Relaxed structures: amorphous La91Zr9 oxide

A learned potential made each cell by melting and quenching, and DFT then relaxed it at 0 K.

A cell of the glass, with its volume free (La36O62Zr4), relaxed in r2SCAN+rVV10:
102
Lattice="12.0096 0 0 0 12.0096 0 0 0 12.0096" pbc="T T T"
La 7.76 7.333 0.134
La 6.236 1.097 0.289
O 9.346 3.418 0.458
La 1.946 6.828 0.675
La 0.356 10.014 0.698
La 2.01 2.799 0.821
La 4.446 9.713 0.819
O 8.327 0.127 0.933
La 10.835 5.108 0.88
La 10.432 1.463 1.013
O 9.543 9.548 1.422
La 4.953 4.742 1.569
O 6.422 2.775 1.915
O 2.414 9.856 1.945
O 5.99 8.344 2.039
O 0.78 1.113 2.136
O 0.692 4.27 2.117
O 0.203 7.891 2.077
O 5.132 11.76 2.128
O 9.104 6.177 2.172
La 7.313 10.369 2.416
O 3.56 2.883 2.644
O 3.297 6.409 2.657
La 8.177 3.938 2.902
La 2.583 11.924 3.118
O 9.831 2.24 3.19
La 10.075 8.05 3.242
O 6.144 5.126 3.55
La 5.518 1.631 3.914
La 0.02 2.837 3.986
La 1.671 8.179 4.074
O 8.037 8.861 4.113
La 5.969 7.387 4.223
O 7.433 11.735 4.28
La 3.118 4.671 4.387
O 1.641 10.53 4.591
O 7.419 2.756 4.921
O 11.583 7.956 4.968
O 3.796 0.405 5.099
La 9.092 1.047 5.245
O 5.683 9.529 5.293
O 11.5 1.053 5.478
O 1.678 3.191 5.546
O 4.565 3.152 5.517
O 10.83 4.18 5.571
O 1.722 6.151 5.612
Zr 7.624 10.135 5.708
O 4.46 6.146 5.839
O 9.767 10.453 5.814
O 7.317 6.509 6.094
La 6.309 4.406 6.316
La 0.108 10.873 6.284
O 2.398 8.637 6.403
La 3.884 10.418 6.448
La 11.52 6.196 6.532
La 2.991 1.93 6.805
O 7.839 11.811 6.92
Zr 3.005 6.815 7.141
La 11.119 2.694 7.406
O 7.574 9.117 7.569
O 2.115 11.471 7.917
O 8.813 2.669 8.039
Zr 7.734 7.061 7.961
O 9.674 7.059 7.956
O 10.874 0.326 8.148
La 9.615 10.348 8.326
O 5.065 11.38 8.274
O 4.826 2.228 8.414
O 1.232 6.757 8.414
O 4.063 8.227 8.44
O 11.793 9.483 8.39
La 7.058 1.184 8.478
O 1.376 2.378 8.641
O 6.967 5.154 8.603
O 3.586 5.26 8.568
O 11.217 4.631 8.706
La 1.889 9.237 9.287
La 1.388 4.569 9.599
La 6.256 9.885 9.591
La 3.587 0.375 9.784
O 6.831 7.634 9.821
La 0.275 0.584 9.898
La 11.064 7.294 9.901
O 8.043 11.47 9.93
La 8.729 4.085 9.993
La 4.989 3.715 10.071
La 4.7 6.721 10.126
O 9.478 9.029 10.444
O 6.956 2.541 10.481
O 1.81 11.123 10.925
O 9.436 6.064 11.109
O 4.997 11.283 11.119
O 0.677 8.482 11.186
O 0.362 5.739 11.329
O 4.05 2.096 11.422
O 3.52 8.156 11.373
O 0.117 2.4 11.454
O 3.209 4.941 11.645
Zr 8.97 10.583 11.643
O 10.819 11.562 11.552
O 6.185 5.587 11.815
O 7.084 9.685 11.949

A cell of the glass, with its volume free (La36O62Zr4), relaxed in r2SCAN+rVV10:
102
Lattice="11.9771 0 0 0 11.9771 0 0 0 11.9771" pbc="T T T"
O 11.198 7.249 0.202
La 6.448 7.273 0.245
O 2.898 9.091 0.321
O 9.892 4.647 0.434
O 2.326 4.6 0.523
O 4.415 1.834 0.569
O 5.409 5.223 0.741
O 2.012 11.697 0.724
La 1.925 2.11 0.802
La 9.898 9.188 0.805
O 6.485 9.877 0.784
O 9.839 11.549 0.834
La 0.133 5.242 1.253
La 4.328 11.036 1.35
O 8.437 6.89 1.396
La 7.631 0.133 1.572
La 1.253 9.405 1.931
O 8.143 2.479 1.988
La 3.594 6.085 2.008
O 0.307 3.077 2.285
La 10.464 1.617 2.559
O 1.454 7.046 2.631
O 10.998 8.765 2.759
O 5.739 0.19 2.92
La 8.77 5.095 2.851
La 4.962 2.497 3.12
O 3.079 10.302 3.133
O 10.976 5.729 3.177
O 2.707 1.751 3.273
O 3.4 4.511 3.53
O 8.645 11.735 3.649
O 4.901 7.18 3.734
O 11.646 0.051 3.889
O 6.465 4.302 3.869
Zr 11.916 7.241 4.219
O 10.068 2.74 4.504
La 1.321 3.615 4.452
La 10.23 10.162 4.488
La 1.913 0.058 4.567
O 1.026 9.098 4.702
La 3.647 8.75 4.837
O 8.647 5.618 5.178
La 6.739 11.738 5.165
O 5.578 1.873 5.327
La 4.883 5.301 5.288
O 10.409 7.869 5.434
La 7.897 3.268 5.512
La 7.491 7.663 5.522
O 0.483 5.81 5.597
O 0.868 1.831 5.879
O 8.204 9.804 5.906
O 4.967 10.295 5.876
La 10.617 1.127 6.195
O 3.001 3.817 6.196
O 8.253 1.11 6.556
O 5.72 6.996 6.748
O 2.701 7.741 6.744
O 10.958 10.742 6.68
O 6.33 4.094 6.906
O 2.302 11.589 6.887
La 10.289 5.892 7.015
La 0.989 9.52 7.118
La 4.65 2.753 7.487
La 1.965 5.435 7.539
O 8.465 7.234 7.618
O 9.007 4.033 7.915
La 9.407 9.43 7.947
La 4.258 10.97 8.015
La 1.33 1.645 8.286
O 0.488 3.9 8.265
O 4.244 5.039 8.321
O 11.447 8.258 8.297
O 10.895 1.458 8.533
O 5.646 0.718 8.596
La 6.948 5.551 8.564
La 4.189 7.664 8.648
La 7.987 1.462 8.852
O 5.729 9.437 8.89
O 2.409 9.344 9.226
O 8.871 11.225 9.459
O 3.318 2.328 9.651
O 1.071 11.801 9.695
La 10.762 3.586 9.823
O 10.668 5.994 9.771
O 2.311 6.329 9.789
O 6.014 3.118 10.017
O 5.383 6.684 10.312
La 0.539 7.665 10.254
La 6.947 10.33 10.501
Zr 4.911 1.36 10.626
La 10.906 0.192 10.702
O 9.073 2.202 10.717
La 3.949 4.73 10.67
O 4.088 11.408 10.683
O 7.763 5.473 10.808
Zr 2.111 10.577 10.901
O 8.573 8.31 10.974
O 6.738 0.635 11.296
O 0.079 2.159 11.303
Zr 9.471 6.371 11.344
O 0.153 9.832 11.522
La 7.501 3.418 11.901

A cell of the glass, with its volume free (La36O62Zr4), relaxed in r2SCAN+rVV10:
102
Lattice="12.0645 0 0 0 12.0645 0 0 0 12.0645" pbc="T T T"
O 4.327 5.981 0.098
O 1.416 6.083 0.104
O 1.385 9.211 0.052
O 3.543 11.658 0.125
La 7.548 1.206 0.171
O 3.278 3.23 0.184
O 10.285 9.045 0.324
La 10.092 3.954 0.425
O 10.076 6.168 0.454
O 7.265 8.955 0.6
La 11.99 7.539 1.007
O 0.868 11.954 0.973
O 9.482 11.777 1.187
O 5.872 2.396 1.347
La 5.865 7.208 1.301
La 5.169 10.547 1.528
La 2.703 1.28 1.608
La 2.731 5.014 1.565
O 7.347 5.436 1.695
O 8.836 2.711 1.93
La 8.741 9.592 2.137
La 12.047 10.455 2.547
O 2.005 3.203 2.909
O 7.08 11.359 2.869
O 10.574 8.227 3.028
O 4.761 8.582 2.97
La 6.778 3.661 3.052
La 9.247 6.221 3.055
O 1.318 8.52 3.102
O 3.985 11.728 3.131
La 9.065 0.768 3.196
O 11.536 5.414 3.169
O 4.742 5.185 3.256
O 7.673 7.926 3.599
O 10.127 10.866 4.101
La 3.004 9.723 4.309
O 1.063 11.191 4.3
O 7.376 1.837 4.499
La 0.047 3.638 4.635
O 10.604 1.818 4.661
La 0.183 7.256 4.684
La 5.841 0.052 4.842
La 3.431 3.839 4.791
O 8.287 4.865 4.802
La 5.723 7.011 4.773
O 1.634 5.364 5.369
La 8.869 9.172 5.535
O 1.67 2.211 5.6
O 4.489 1.974 5.69
O 10.1 7.143 5.688
La 11.491 11.988 5.838
O 4.171 8.262 5.891
La 8.88 2.609 6.127
O 3.785 11.32 6.123
O 7.286 10.754 6.17
O 4.684 5.185 6.373
O 7.376 7.225 6.606
O 1.313 8.3 6.6
Zr 2.755 0.95 6.674
O 10.547 4.402 6.659
Zr 8.931 5.788 6.653
O 10.294 10.245 7.14
La 2.824 6.5 7.153
O 7.545 4.299 7.508
O 1.134 12.048 7.475
O 10.164 1.174 7.569
O 7.321 1.487 7.608
La 5.549 2.965 7.625
La 4.139 9.698 7.823
La 8.264 11.517 8.186
O 3.653 1.688 8.335
La 0.197 9.417 8.365
O 0.964 3.269 8.511
La 6.217 6.296 8.545
O 9.261 5.942 8.71
La 11.699 5.222 8.775
O 4.282 7.593 8.765
O 5.856 10.568 9.095
La 12.027 1.37 9.202
O 1.946 5.822 9.2
La 8.683 2.978 9.336
O 4.919 4.466 9.401
O 11.473 7.664 9.565
O 2.565 9.985 9.607
La 2.68 3.563 9.928
O 8.511 9.744 9.996
O 0.003 11.138 10.089
La 4.583 0.331 10.215
O 9.011 0.841 10.303
O 10.816 3.524 10.274
O 6.053 2.025 10.357
O 6.948 7.396 10.395
O 1.967 1.061 10.526
La 9.339 7.466 10.598
Zr 6.523 9.43 10.734
La 2.91 7.587 10.844
La 10.106 10.987 11.233
Zr 1.712 11.054 11.288
O 8.103 3.634 11.377
O 6.353 11.364 11.648
La 5.7 4.018 11.669
O 4.786 8.864 11.705

A cell of the glass, with its volume free (La36O60Zr3), relaxed in r2SCAN+rVV10:
99
Lattice="11.8581 0 0 0 11.8581 0 0 0 11.8581" pbc="T T T"
O 4.178 7.066 0.122
La 11.048 6.943 0.168
La 9.667 1.495 0.358
O 10.351 3.982 0.517
O 10.992 11.328 0.747
O 4.349 0.352 0.862
La 7.475 8.829 0.861
La 1.499 0.713 1.219
La 5.991 2.178 1.23
O 2.248 2.954 1.364
O 7.272 6.637 1.491
O 7.67 3.842 1.708
La 0.332 4.195 1.921
O 5.292 9.425 1.915
La 11.668 9.597 2.007
O 8.074 1.058 2.063
O 4.977 4.637 2.179
O 2.149 10.422 2.197
O 11.297 1.985 2.332
La 4.278 7.266 2.362
O 2.345 5.595 2.515
O 11.321 6.825 2.505
O 9.24 9.217 2.462
Zr 6.765 5.279 2.927
La 4.629 11.379 3.138
O 5.113 1.756 3.291
La 9.177 3.184 3.372
La 3.495 3.492 3.641
La 8.874 11.333 3.613
O 8.641 5.471 3.93
O 11.358 11.082 3.886
O 2.21 1.035 3.991
La 9.633 7.552 4.118
O 2.956 8.018 4.142
O 11.545 4.124 4.315
La 1.194 6.431 4.321
O 5.893 6.577 4.346
O 6.875 3.682 4.436
La 1.792 10.018 4.613
O 6.685 11.432 4.574
La 11.777 1.396 4.665
O 11.804 8.402 4.845
O 9.322 1.478 4.901
O 8.962 9.51 5.434
O 2.856 5.202 5.465
O 3.813 11.057 5.574
La 6.404 1.751 5.659
O 4.139 2.49 5.775
Zr 2.843 1.024 6.032
La 7.329 5.245 6.139
La 4.153 7.1 6.083
La 6.899 9.958 6.387
O 0.975 11.401 6.377
O 1.309 2.373 6.479
La 11.03 4.519 6.618
O 9.386 6.321 6.668
La 10.944 9.85 6.722
O 2.229 8.269 7.093
O 7.599 3.177 7.282
O 5.432 5.607 7.425
O 5.201 8.735 7.517
La 2.92 4.081 7.672
O 7.014 0.015 7.762
O 2.905 0.593 8.019
O 10.737 2.815 7.993
O 0.693 5.295 8.048
La 3.399 10.171 7.998
O 10.517 11.517 8.277
La 0.619 1.048 8.525
O 4.618 2.707 8.457
O 7.896 9.352 8.478
La 8.929 1.492 8.626
O 11.168 8.614 8.693
La 9.061 7.353 8.88
La 6.243 3.889 9.191
La 1.395 7.334 9.155
O 3.351 5.762 9.448
O 1.871 2.898 9.624
La 5.127 7.313 9.648
Zr 6.868 10.709 9.596
O 7.191 6.093 9.849
O 3.143 8.783 9.815
O 4.887 11.255 9.768
La 11.642 3.908 10.109
La 3.735 1.442 10.201
O 10.145 5.768 10.159
O 10.996 1.537 10.395
O 8.122 2.879 10.51
La 10.644 10.299 10.459
O 8.332 11.617 10.595
O 6.156 9.223 10.853
O 2.003 11.766 10.947
O 5.04 3.316 11.239
O 9.304 8.429 11.2
O 0.946 5.449 11.507
La 8.325 4.965 11.617
O 0.335 8.787 11.6
La 3.775 10.026 11.718
La 3.254 4.888 11.794
